Relaxed surfaces of Ti8C2N3 (R-3m)

Miller indices refer to the conventional cell with roughly a = 6.0 Å, c = 14.6 Å. A slab's termination, or an adsorbate's site, needn't be the most stable one. Unless it was free, the lattice is the bulk crystal's, which may come from another functional.

A (01-12) slab (6 C, 9 N and 24 Ti atoms), relaxed in r2SCAN with the first 13 atoms held:
39
Lattice="6.0069 0 0 0 6.0246 0 0 0 25.4263" pbc="T T F"
Ti 4.562 1.543 11.604
Ti 4.562 4.481 11.604
C 0.018 0 11.658
Ti 1.48 1.543 11.712
N 0.018 3.012 11.658
C 3.021 3.012 11.658
Ti 1.48 4.481 11.712
Ti 0.08 3.012 13.747
Ti 0.103 0 13.783
Ti 2.977 0 13.823
N 1.528 1.506 13.785
Ti 2.954 3.012 13.787
N 1.528 4.518 13.785
C 0.016 0 7.301
C 2.987 3.012 7.291
N 3.019 0 7.376
Ti 1.577 1.44 7.508
Ti 4.446 1.439 7.503
Ti 1.577 4.585 7.508
Ti 4.446 4.585 7.503
Ti 3.069 0 9.52
Ti 5.955 0 9.534
N 4.512 1.505 9.536
Ti 3.076 3.012 9.533
N 4.512 4.52 9.536
Ti 5.916 3.012 9.565
C 0.039 0 15.904
N 3.039 0 15.875
Ti 1.571 1.474 15.862
Ti 4.515 1.486 15.928
C 3.038 3.012 15.897
Ti 4.515 4.538 15.928
Ti 1.571 4.551 15.862
Ti 3.166 0 17.912
Ti 5.951 0 17.942
Ti 3.118 3.012 17.932
Ti 5.912 3.012 17.933
N 4.543 1.504 18.122
N 4.543 4.521 18.122

A (01-15) slab (16 C, 24 N and 64 Ti atoms), relaxed in r2SCAN:
104
Lattice="6.0246 0 0 0 19.9599 0 0 0 24.9412" pbc="T T F"
N 0 13.861 7.536
Ti 1.397 15.012 8.087
Ti 4.627 15.012 8.087
Ti 1.505 4.99 8.201
Ti 4.519 4.99 8.201
Ti 0 9.952 8.153
Ti 3.012 9.966 8.193
Ti 0 19.895 8.199
Ti 3.012 19.904 8.172
C 0 6.289 8.533
C 3.012 6.272 8.543
C 0 16.387 8.543
N 1.507 1.274 8.57
N 4.517 1.274 8.57
N 1.505 11.268 8.583
N 4.519 11.268 8.583
Ti 0 12.589 8.98
Ti 0 2.499 9.212
Ti 3.012 2.506 9.202
Ti 1.502 7.619 9.289
Ti 4.523 7.619 9.289
Ti 3.012 12.538 9.259
Ti 1.474 17.658 9.38
Ti 4.551 17.658 9.38
N 3.012 9.014 9.919
C 0 9.059 9.935
N 0 18.971 9.982
C 3.012 19.01 9.958
Ti 1.545 10.36 10.541
Ti 4.48 10.36 10.541
Ti 1.471 0.379 10.565
Ti 4.553 0.379 10.565
Ti 0 5.481 10.586
Ti 3.012 5.455 10.607
Ti 0 15.436 10.61
Ti 3.012 15.392 10.551
C 0 1.801 11.169
N 1.51 6.778 11.195
N 4.515 6.778 11.195
C 3.012 11.75 11.171
N 1.503 16.719 11.21
N 4.521 16.719 11.21
Ti 3.012 8.076 11.723
Ti 0 8.045 11.807
Ti 0 18.037 11.812
Ti 3.012 17.991 11.813
Ti 1.459 3.176 11.874
Ti 4.566 3.176 11.874
Ti 1.539 13.108 11.873
Ti 4.486 13.108 11.873
N 0 4.507 12.477
C 3.012 4.513 12.481
C 0 14.452 12.46
N 3.012 14.458 12.465
Ti 3.012 0.928 13.129
Ti 0 0.974 13.128
Ti 1.473 5.857 13.068
Ti 4.551 5.857 13.068
Ti 3.012 10.92 13.134
Ti 1.554 15.789 13.068
Ti 4.471 15.789 13.068
Ti 0 10.89 13.218
N 1.509 2.247 13.731
N 4.516 2.247 13.731
N 1.502 12.187 13.746
N 4.522 12.187 13.746
C 0 7.215 13.771
C 3.012 17.165 13.772
Ti 3.012 3.53 14.331
Ti 0 13.511 14.335
Ti 0 3.574 14.39
Ti 1.467 8.606 14.4
Ti 4.557 8.606 14.4
Ti 3.012 13.484 14.355
Ti 1.541 18.586 14.377
Ti 4.483 18.586 14.377
C 3.012 9.907 15.006
N 0 9.952 15.022
C 0 19.915 14.983
N 3.012 19.954 14.959
Ti 1.538 1.308 15.561
Ti 4.486 1.308 15.561
Ti 0 6.427 15.682
Ti 1.511 11.346 15.652
Ti 4.514 11.346 15.652
Ti 0 16.46 15.739
Ti 3.012 16.467 15.729
Ti 3.012 6.377 15.961
C 3.012 2.579 16.399
N 1.507 7.698 16.358
N 4.518 7.698 16.358
C 0 12.694 16.398
C 3.012 12.676 16.408
N 1.505 17.692 16.371
N 4.52 17.692 16.371
Ti 0 8.999 16.748
Ti 1.507 13.975 16.74
Ti 4.518 13.975 16.74
Ti 3.012 19.03 16.742
Ti 3.012 9.013 16.788
Ti 0 19.021 16.769
Ti 1.615 3.953 16.854
Ti 4.41 3.953 16.854
N 3.012 5.104 17.405
